Relaxed surfaces of MnO (P-6m2)

Miller indices refer to the conventional cell with roughly a = 3.4 Å, c = 3.4 Å. A slab's termination, or an adsorbate's site, needn't be the most stable one. Unless it was free, the lattice is the bulk crystal's, which may come from another functional.

A (0001) slab (12 Mn and 12 O atoms), relaxed in r2SCAN+U:
24
Lattice="5.9171 0 0 0 6.6657 0 0 0 21.2599" pbc="T T F"
O 4.917 1.739 7.19
O 1.958 3.26 7.19
O 4.917 5.072 7.19
O 1.958 6.593 7.19
Mn 0.012 0.091 7.276
Mn 2.97 1.576 7.276
Mn 0.012 3.424 7.276
Mn 2.97 4.908 7.276
Mn 0.016 0.096 10.63
Mn 2.974 1.571 10.63
O 4.92 1.744 10.63
O 1.961 3.255 10.63
Mn 0.016 3.429 10.63
Mn 2.974 4.903 10.63
O 4.92 5.077 10.63
O 1.961 6.588 10.63
Mn 0.012 0.091 13.984
Mn 2.97 1.576 13.984
Mn 0.012 3.424 13.984
Mn 2.97 4.908 13.984
O 4.917 1.739 14.07
O 1.958 3.26 14.07
O 4.917 5.072 14.07
O 1.958 6.593 14.07
